Relaxed structures from a DFT study of Al on W's site at the 1/2⟨111⟩ screw dislocation in W (Im-3m)

They can include metastable forms and reference structures, such as a clean host or a free molecule. Learned potentials proposed many of the starting structures, and made any amorphous part.

The defect in the dipole's cell (AlW692), relaxed in PBEsol with the first 510 atoms held:
693
Lattice="27.0911 -24.573 1.3645 27.0911 24.573 -1.3645 0 0 8.1959" pbc="T T T"
W 27.739 21.22 -1.048
W 14.846 12.286 -0.56
W 38.057 12.286 -0.622
W 18.725 10.058 -0.394
W 34.188 10.056 -0.444
W 18.725 14.513 -0.394
W 34.188 14.516 -0.444
W 18.73 5.598 -0.292
W 22.596 7.825 -0.271
W 30.321 7.82 -0.297
W 26.46 10.053 -0.285
W 22.595 12.285 -0.315
W 30.324 12.285 -0.341
W 26.46 14.517 -0.285
W 22.596 16.746 -0.27
W 30.321 16.75 -0.297
W 30.312 3.35 -0.165
W 26.457 5.587 -0.202
W 26.457 18.983 -0.201
W 30.312 21.222 -0.164
W 18.73 1.13 -0.056
W 9.648 3.382 -0.082
W 22.593 3.359 -0.137
W 44.512 5.593 -0.102
W 26.447 1.117 -0.048
W 26.448 23.455 -0.047
W 40.648 3.377 0.072
W 9.663 7.834 0.073
W 34.16 -3.37 0.227
W 14.889 -1.138 0.218
W 38.027 -1.144 0.23
W 40.638 7.83 0.151
W 47.11 -3.366 0.29
W 13.558 5.616 0.33
W 13.552 10.061 0.293
W 4.501 -1.111 0.377
W 43.255 -1.134 0.372
W 50.966 -1.122 0.412
W 36.764 5.599 0.416
W 36.767 10.057 0.356
W 36.767 14.515 0.355
W 14.84 -5.6 0.491
W 8.349 1.134 0.536
W 47.103 1.11 0.531
W 17.436 7.83 0.506
W 32.897 7.823 0.546
W 17.432 12.285 0.46
W 32.9 12.285 0.502
W 32.897 16.749 0.546
W 38.052 -10.062 0.614
W 38.046 -5.617 0.577
W 4.494 3.365 0.618
W 21.306 10.056 0.584
W 29.036 10.053 0.603
W 25.172 12.285 0.616
W 21.306 14.514 0.584
W 29.035 14.518 0.603
W 13.577 1.143 0.677
W 36.715 1.137 0.689
W 17.444 3.369 0.681
W 32.885 3.353 0.693
W 21.307 5.595 0.679
W 29.031 5.586 0.688
W 25.172 7.822 0.658
W 25.172 16.748 0.659
W 21.307 18.976 0.68
W 29.031 18.985 0.689
W 10.966 -7.831 0.756
W 41.941 -7.835 0.835
W 10.956 -3.378 0.835
W 25.167 3.355 0.781
W 43.236 3.365 0.773
W 25.166 21.217 0.783
W 21.302 1.125 0.865
W 29.02 1.113 0.852
W 8.365 5.604 0.854
W 43.219 7.826 0.924
W 7.092 -5.594 1.009
W 41.956 -3.383 0.989
W 17.446 -1.116 1.026
W 32.874 -1.131 0.963
W 45.821 -5.601 1.074
W 39.346 1.143 1.141
W 12.257 3.415 1.137
W 39.347 5.603 1.138
W 12.257 7.837 1.137
W 39.348 10.059 1.138
W 32.874 -18.973 1.198
W 49.684 -3.36 1.23
W 7.067 -1.116 1.246
W 36.739 -3.383 1.285
W 45.821 -1.131 1.311
W 16.141 10.059 1.327
W 35.477 12.286 1.317
W 16.141 14.512 1.328
W 36.754 -7.834 1.438
W 13.556 -3.378 1.437
W 3.211 1.126 1.408
W 49.675 1.114 1.422
W 16.149 5.603 1.419
W 35.477 7.826 1.351
W 35.476 16.746 1.351
W 13.547 -12.287 1.528
W 36.758 -12.287 1.467
W 13.547 -7.831 1.515
W 35.459 3.365 1.501
W 20.017 7.828 1.501
W 23.884 10.054 1.53
W 31.611 10.053 1.461
W 20.015 12.285 1.454
W 27.748 12.285 1.518
W 23.884 14.516 1.531
W 31.611 14.518 1.461
W 20.017 16.743 1.502
W 10.935 1.141 1.594
W 41.98 1.137 1.584
W 7.069 3.37 1.591
W 45.81 3.354 1.582
W 23.882 5.591 1.617
W 31.605 5.588 1.551
W 27.747 7.82 1.56
W 27.747 16.75 1.561
W 23.882 18.98 1.618
W 31.605 18.983 1.552
W 40.643 -10.062 1.658
W 40.648 -5.617 1.696
W 16.163 1.133 1.737
W 31.592 1.111 1.744
W 20.019 3.365 1.655
W 27.739 3.351 1.683
W 27.739 21.22 1.684
W 9.673 -5.6 1.781
W 23.876 1.121 1.778
W 27.728 -23.452 1.859
W 44.527 -7.831 1.871
W 35.441 -1.134 1.903
W 10.956 5.617 1.943
W 41.931 5.599 1.859
W 41.928 10.058 1.919
W 23.865 -21.221 1.955
W 44.535 -3.37 2.048
W 40.669 -1.142 2.046
W 5.793 -3.355 2.058
W 16.145 -3.365 2.138
W 9.624 -1.138 2.056
W 38.057 7.83 2.124
W 38.057 12.286 2.11
W 35.455 -5.603 2.22
W 1.929 -1.114 2.218
W 48.393 -1.127 2.232
W 38.048 3.378 2.202
W 14.85 7.834 2.201
W 14.846 12.286 2.172
W 35.463 -14.513 2.311
W 5.783 1.13 2.329
W 52.247 1.117 2.321
W 18.725 10.058 2.338
W 34.188 10.056 2.288
W 18.725 14.513 2.338
W 34.188 14.516 2.288
W 44.537 1.116 2.394
W 14.865 3.382 2.354
W 48.383 3.351 2.439
W 18.73 5.598 2.44
W 34.182 5.592 2.377
W 30.321 7.82 2.435
W 26.46 10.053 2.447
W 22.595 12.285 2.417
W 30.324 12.285 2.391
W 26.46 14.517 2.447
W 30.321 16.75 2.435
W 39.348 -12.287 2.501
W 12.256 -10.059 2.502
W 39.347 -7.838 2.502
W 12.257 -5.603 2.502
W 39.347 -3.416 2.502
W 12.258 -1.144 2.499
W 26.457 5.587 2.53
W 22.596 7.825 2.461
W 22.596 16.746 2.462
W 26.457 18.983 2.531
W 34.158 1.115 2.613
W 9.648 3.382 2.65
W 22.593 3.359 2.595
W 30.312 3.35 2.567
W 44.512 5.593 2.63
W 30.312 21.222 2.568
W 18.73 1.13 2.676
W 26.447 1.117 2.684
W 26.448 23.455 2.685
W 43.239 -5.604 2.786
W 40.648 3.377 2.804
W 9.663 7.834 2.805
W 26.437 -21.217 2.856
W 8.368 -3.366 2.867
W 40.638 7.83 2.883
W 34.16 -3.37 2.959
W 47.11 -3.366 3.022
W 14.889 -1.138 2.95
W 38.027 -1.144 2.962
W 13.552 10.061 3.025
W 34.168 -16.743 3.132
W 4.501 -1.111 3.109
W 43.255 -1.134 3.104
W 50.966 -1.122 3.144
W 13.558 5.616 3.062
W 36.764 5.599 3.148
W 36.767 10.057 3.088
W 36.767 14.515 3.087
W 14.84 -5.6 3.223
W 17.436 7.83 3.238
W 17.432 12.285 3.192
W 32.9 12.285 3.234
W 38.052 -14.512 3.345
W 38.052 -10.062 3.346
W 38.046 -5.617 3.309
W 8.349 1.134 3.268
W 47.103 1.11 3.263
W 32.897 7.823 3.278
W 21.306 10.056 3.316
W 29.036 10.053 3.335
W 25.172 12.285 3.348
W 21.306 14.514 3.316
W 29.035 14.518 3.335
W 32.897 16.749 3.278
W 13.577 1.143 3.409
W 36.715 1.138 3.421
W 4.494 3.365 3.35
W 17.444 3.369 3.413
W 32.885 3.353 3.425
W 21.307 5.595 3.411
W 29.031 5.586 3.42
W 25.172 7.822 3.39
W 25.172 16.748 3.391
W 21.307 18.976 3.412
W 29.031 18.985 3.421
W 10.966 -7.831 3.488
W 25.167 3.355 3.513
W 43.236 3.365 3.505
W 25.166 21.217 3.515
W 41.941 -7.835 3.567
W 10.956 -3.378 3.567
W 21.302 1.125 3.597
W 29.02 1.113 3.584
W 8.365 5.604 3.586
W 7.092 -5.594 3.741
W 41.956 -3.383 3.721
W 32.874 -1.131 3.695
W 43.219 7.826 3.656
W 29.011 -21.213 3.774
W 45.821 -5.601 3.806
W 17.446 -1.116 3.758
W 32.874 -18.973 3.93
W 39.346 1.143 3.873
W 12.257 3.415 3.869
W 39.347 5.603 3.87
W 12.257 7.837 3.869
W 39.348 10.059 3.87
W 36.739 -3.383 4.017
W 49.684 -3.36 3.962
W 7.067 -1.116 3.978
W 45.821 -1.131 4.042
W 35.477 12.286 4.049
W 3.211 1.126 4.14
W 35.477 7.826 4.083
W 16.141 10.059 4.059
W 16.141 14.512 4.06
W 35.476 16.746 4.083
W 36.758 -12.287 4.199
W 13.547 -7.831 4.247
W 36.754 -7.834 4.17
W 13.556 -3.378 4.169
W 49.675 1.114 4.154
W 35.459 3.365 4.233
W 16.149 5.603 4.151
W 20.017 7.828 4.233
W 31.611 10.053 4.193
W 20.015 12.285 4.186
W 31.611 14.518 4.193
W 20.017 16.743 4.234
W 13.547 -12.287 4.26
W 10.935 1.141 4.326
W 41.98 1.137 4.316
W 7.069 3.37 4.323
W 45.811 3.354 4.314
W 23.882 5.591 4.349
W 31.605 5.588 4.283
W 27.747 7.82 4.292
W 23.884 10.054 4.262
W 27.748 12.285 4.25
W 23.884 14.516 4.263
W 27.747 16.75 4.293
W 31.605 18.983 4.283
W 40.643 -10.062 4.39
W 40.648 -5.617 4.428
W 20.019 3.365 4.387
W 27.739 3.351 4.415
W 23.882 18.98 4.35
W 27.739 21.22 4.416
W 9.673 -5.6 4.513
W 16.163 1.133 4.469
W 23.876 1.121 4.51
W 31.592 1.111 4.475
W 27.728 -23.452 4.591
W 44.527 -7.831 4.603
W 35.441 -1.134 4.635
W 41.931 5.599 4.591
W 23.865 -21.221 4.687
W 10.956 5.617 4.675
W 41.928 10.058 4.651
W 5.793 -3.355 4.79
W 44.535 -3.37 4.78
W 9.624 -1.138 4.788
W 40.669 -1.142 4.778
W 38.057 12.286 4.842
W 16.145 -3.365 4.87
W 38.048 3.378 4.934
W 14.85 7.834 4.933
W 38.057 7.83 4.856
W 14.846 12.286 4.904
W 35.463 -14.513 5.043
W 35.455 -5.603 4.952
W 1.929 -1.114 4.95
W 48.393 -1.127 4.964
W 34.188 10.056 5.02
W 34.188 14.516 5.02
W 5.783 1.13 5.061
W 44.537 1.116 5.126
W 52.247 1.117 5.053
W 14.865 3.382 5.086
W 34.182 5.592 5.109
W 18.725 10.058 5.07
W 22.595 12.285 5.149
W 30.324 12.285 5.123
W 18.725 14.513 5.07
W 39.348 -12.287 5.233
W 12.256 -10.059 5.234
W 39.347 -7.838 5.234
W 12.257 -5.603 5.234
W 39.347 -3.416 5.234
W 12.258 -1.144 5.231
W 48.383 3.351 5.171
W 18.73 5.598 5.172
W 22.596 7.825 5.193
W 30.321 7.82 5.167
W 26.46 10.053 5.179
W 26.46 14.517 5.179
W 22.596 16.746 5.194
W 30.321 16.75 5.167
W 34.158 1.115 5.345
W 22.593 3.359 5.327
W 30.312 3.35 5.299
W 26.457 5.587 5.262
W 26.457 18.983 5.263
W 30.312 21.222 5.3
W 18.73 1.13 5.408
W 26.447 1.117 5.416
W 9.648 3.382 5.382
W 44.512 5.593 5.362
W 26.448 23.455 5.417
W 43.239 -5.604 5.518
W 40.648 3.377 5.536
W 9.663 7.834 5.537
W 26.437 -21.217 5.588
W 8.368 -3.366 5.599
W 40.638 7.83 5.615
W 34.16 -3.37 5.691
W 14.889 -1.138 5.682
W 38.027 -1.144 5.694
W 47.11 -3.366 5.754
W 4.501 -1.111 5.841
W 43.255 -1.134 5.836
W 13.558 5.616 5.794
W 13.552 10.061 5.757
W 36.767 10.057 5.819
W 36.767 14.515 5.819
W 34.168 -16.743 5.864
W 50.966 -1.122 5.876
W 36.764 5.599 5.88
W 17.432 12.285 5.924
W 14.84 -5.6 5.955
W 38.046 -5.617 6.041
W 8.349 1.134 6
W 47.103 1.11 5.995
W 17.436 7.83 5.97
W 32.897 7.823 6.01
W 21.306 10.056 6.048
W 32.9 12.285 5.966
W 21.306 14.514 6.048
W 32.897 16.749 6.01
W 38.052 -14.512 6.077
W 38.052 -10.062 6.078
W 13.577 1.143 6.141
W 4.494 3.365 6.082
W 17.444 3.369 6.145
W 21.307 5.595 6.143
W 25.172 7.822 6.122
W 29.036 10.053 6.067
W 25.172 12.285 6.08
W 29.035 14.518 6.067
W 25.172 16.748 6.123
W 21.307 18.976 6.144
W 10.966 -7.831 6.22
W 36.715 1.138 6.153
W 25.167 3.355 6.245
W 32.885 3.353 6.157
W 43.236 3.365 6.237
W 29.031 5.586 6.152
W 29.031 18.985 6.153
W 25.166 21.217 6.247
W 41.941 -7.835 6.299
W 10.956 -3.378 6.299
W 21.302 1.125 6.329
W 29.02 1.113 6.316
W 8.365 5.604 6.318
W 32.874 -1.131 6.427
W 43.219 7.826 6.388
W 29.011 -21.213 6.506
W 7.092 -5.594 6.473
W 45.821 -5.601 6.538
W 41.956 -3.383 6.453
W 17.446 -1.116 6.49
W 39.346 1.143 6.604
W 12.257 3.415 6.601
W 39.347 5.603 6.602
W 12.257 7.837 6.601
W 39.348 10.059 6.602
W 32.874 -18.973 6.662
W 36.739 -3.383 6.749
W 49.684 -3.36 6.693
W 7.067 -1.116 6.71
W 45.821 -1.131 6.774
W 35.477 7.826 6.815
W 16.141 10.059 6.791
W 35.477 12.286 6.781
W 16.141 14.512 6.792
W 35.476 16.746 6.815
W 36.758 -12.287 6.931
W 36.754 -7.834 6.902
W 13.556 -3.378 6.901
W 3.211 1.126 6.872
W 49.675 1.114 6.886
W 16.149 5.603 6.883
W 31.611 10.053 6.925
W 20.015 12.285 6.918
W 31.611 14.518 6.926
W 13.547 -12.287 6.992
W 13.547 -7.831 6.979
W 41.98 1.137 7.048
W 35.459 3.365 6.965
W 45.81 3.354 7.046
W 31.605 5.588 7.015
W 20.017 7.828 6.965
W 27.747 7.82 7.024
W 23.884 10.054 6.994
W 27.748 12.285 6.982
W 23.884 14.516 6.995
W 20.017 16.743 6.966
W 27.747 16.75 7.025
W 31.605 18.983 7.016
W 40.643 -10.062 7.122
W 10.935 1.141 7.058
W 7.069 3.37 7.055
W 20.019 3.365 7.119
W 27.739 3.351 7.147
W 23.882 5.591 7.081
W 23.882 18.98 7.082
W 9.673 -5.6 7.245
W 40.648 -5.617 7.16
W 16.163 1.133 7.201
W 23.876 1.121 7.242
W 31.592 1.111 7.208
W 27.728 -23.452 7.323
W 44.527 -7.831 7.335
W 41.931 5.599 7.323
W 23.865 -21.221 7.419
W 35.441 -1.134 7.367
W 10.956 5.617 7.407
W 41.928 10.058 7.383
W 5.793 -3.355 7.522
W 44.535 -3.37 7.512
W 9.624 -1.138 7.52
W 40.669 -1.142 7.51
W 16.145 -3.365 7.602
W 38.057 7.83 7.588
W 35.455 -5.603 7.684
W 1.929 -1.114 7.682
W 48.393 -1.127 7.696
W 38.048 3.378 7.666
W 14.85 7.834 7.665
W 35.463 -14.513 7.775
W 5.783 1.13 7.793
W 52.247 1.117 7.785
W 14.865 3.382 7.819
W 34.182 5.592 7.841
W 44.537 1.116 7.858
W 48.383 3.351 7.903
W 39.348 -12.287 7.966
W 12.256 -10.059 7.966
W 39.347 -7.838 7.966
W 12.257 -5.603 7.966
W 39.347 -3.416 7.966
W 12.258 -1.144 7.963
W 34.158 1.115 8.077
W 43.239 -5.604 8.25
W 26.437 -21.217 8.32
W 8.368 -3.366 8.331
W 34.168 -16.743 8.596
W 38.052 -14.512 8.809
W 29.011 -21.213 9.238
W 18.72 -3.355 0.215
W 47.09 5.588 0.723
W 29.009 -3.363 1.043
W 25.157 -1.119 0.955
W 25.147 -18.983 1.108
W 25.146 -5.588 1.107
W 21.293 -3.354 1.073
W 21.284 -16.748 1.206
W 29.007 -16.744 1.176
W 25.144 -14.518 1.192
W 21.28 -12.286 1.249
W 29.01 -12.287 1.223
Al 25.149 -10.054 1.191
W 21.282 -7.821 1.204
W 29.008 -7.826 1.177
W 32.873 -5.6 1.199
W 32.878 -14.514 1.301
W 17.419 -10.056 1.348
W 32.876 -10.059 1.302
W 17.422 -5.593 1.262
W 17.417 -14.516 1.351
W 20.012 -1.111 1.895
W 27.728 -1.122 1.86
W 27.721 -18.98 2.021
W 27.722 -5.592 2.024
W 23.865 -3.355 1.955
W 31.584 -3.366 1.983
W 23.857 -16.748 2.079
W 31.586 -16.744 2.137
W 27.72 -14.518 2.112
W 23.845 -12.304 2.132
W 27.741 -10.057 2.118
W 23.846 -7.804 2.085
W 31.584 -7.83 2.137
W 20.001 -5.59 2.087
W 19.995 -14.517 2.177
W 31.587 -12.285 2.185
W 19.993 -10.054 2.182
W 16.128 -12.286 2.321
W 35.465 -10.06 2.311
W 16.129 -7.827 2.288
W 22.584 -1.114 2.787
W 30.302 -1.127 2.773
W 22.574 -5.59 2.949
W 18.719 -3.354 2.946
W 26.437 -3.358 2.858
W 22.573 -18.986 2.951
W 30.296 -18.976 2.959
W 26.432 -16.747 2.981
W 22.57 -14.516 3.036
W 26.418 -12.263 3.008
W 22.596 -10.054 3.019
W 26.415 -7.851 2.961
W 30.295 -5.597 2.96
W 18.707 -16.749 3.094
W 30.296 -14.515 3.055
W 18.705 -12.285 3.138
W 30.294 -10.057 3.054
W 18.708 -7.824 3.093
W 34.168 -7.831 3.133
W 34.172 -12.286 3.179
W 14.838 -10.058 3.283
W 47.091 5.59 3.455
W 25.157 -1.12 3.687
W 25.147 -18.982 3.841
W 25.149 -5.589 3.841
W 21.292 -3.35 3.805
W 29.01 -3.361 3.776
W 21.283 -16.751 3.938
W 29.008 -16.746 3.909
W 25.146 -14.519 3.926
W 25.143 -10.056 3.949
W 21.281 -7.823 3.938
W 29.007 -7.824 3.911
W 32.872 -5.6 3.931
W 32.877 -14.513 4.033
W 21.278 -12.285 3.983
W 29.009 -12.289 3.957
W 32.879 -10.058 4.034
W 17.423 -5.593 3.995
W 17.418 -14.516 4.083
W 17.417 -10.056 4.082
W 20.013 -1.112 4.627
W 27.728 -1.121 4.592
W 27.717 -5.6 4.749
W 23.864 -3.355 4.685
W 31.586 -3.365 4.715
W 27.721 -18.981 4.752
W 23.856 -16.748 4.809
W 27.715 -14.51 4.838
W 27.723 -10.056 4.841
W 23.855 -7.819 4.81
W 20.002 -5.589 4.817
W 31.588 -16.744 4.869
W 19.996 -14.518 4.908
W 23.853 -12.289 4.855
W 31.587 -12.283 4.915
W 20.002 -10.054 4.907
W 31.584 -7.831 4.868
W 35.463 -10.06 5.043
W 16.127 -7.826 5.019
W 16.126 -12.287 5.053
W 22.585 -1.113 5.519
W 30.302 -1.127 5.506
W 26.439 -3.359 5.591
W 22.574 -18.987 5.683
W 30.296 -18.976 5.692
W 26.433 -16.746 5.714
W 26.434 -7.819 5.709
W 22.577 -5.594 5.684
W 30.293 -5.597 5.693
W 18.718 -3.354 5.679
W 18.706 -16.75 5.826
W 22.573 -14.51 5.771
W 30.295 -14.515 5.788
W 26.433 -12.29 5.755
W 22.564 -10.053 5.768
W 30.289 -10.057 5.789
W 18.709 -7.826 5.827
W 18.706 -12.284 5.871
W 34.172 -12.287 5.912
W 34.168 -7.83 5.866
W 14.838 -10.058 6.016
W 47.091 5.59 6.188
W 25.157 -1.12 6.418
W 21.292 -3.352 6.535
W 29.011 -3.36 6.506
W 25.147 -18.982 6.572
W 29.009 -16.748 6.64
W 25.144 -10.053 6.63
W 29.01 -7.827 6.638
W 25.145 -5.587 6.568
W 21.283 -16.75 6.668
W 25.141 -14.518 6.654
W 21.281 -12.288 6.711
W 29.011 -12.285 6.684
W 21.283 -7.819 6.665
W 17.423 -5.594 6.726
W 32.872 -5.6 6.662
W 17.418 -14.515 6.815
W 32.877 -14.513 6.764
W 17.415 -10.056 6.813
W 32.878 -10.059 6.764
W 27.729 -1.122 7.325
W 23.865 -3.354 7.419
W 31.585 -3.365 7.448
W 20.013 -1.113 7.36
W 27.721 -18.981 7.485
W 23.857 -16.749 7.543
W 27.72 -5.594 7.485
W 31.587 -16.744 7.601
W 19.995 -14.517 7.641
W 27.718 -14.515 7.573
W 23.87 -12.259 7.604
W 31.588 -12.285 7.648
W 19.996 -10.054 7.643
W 27.69 -10.056 7.589
W 23.87 -7.844 7.557
W 31.585 -7.83 7.601
W 20 -5.589 7.551
W 16.127 -12.286 7.786
W 35.463 -10.06 7.776
W 16.128 -7.827 7.752
W 30.303 -1.125 8.238
W 26.437 -3.358 8.321
W 22.584 -1.115 8.251
W 22.573 -18.985 8.415
W 30.297 -18.977 8.424
W 26.432 -16.746 8.445
W 26.442 -7.805 8.432
W 22.573 -5.586 8.41
W 30.294 -5.598 8.423
W 22.569 -14.518 8.497
W 30.296 -14.514 8.519
W 26.443 -12.304 8.478
W 22.549 -10.052 8.492
W 30.299 -10.057 8.515
W 18.708 -16.749 8.558
W 18.707 -12.284 8.601
W 34.171 -12.286 8.643
W 18.709 -7.825 8.557
W 34.167 -7.831 8.598
W 14.837 -10.058 8.748
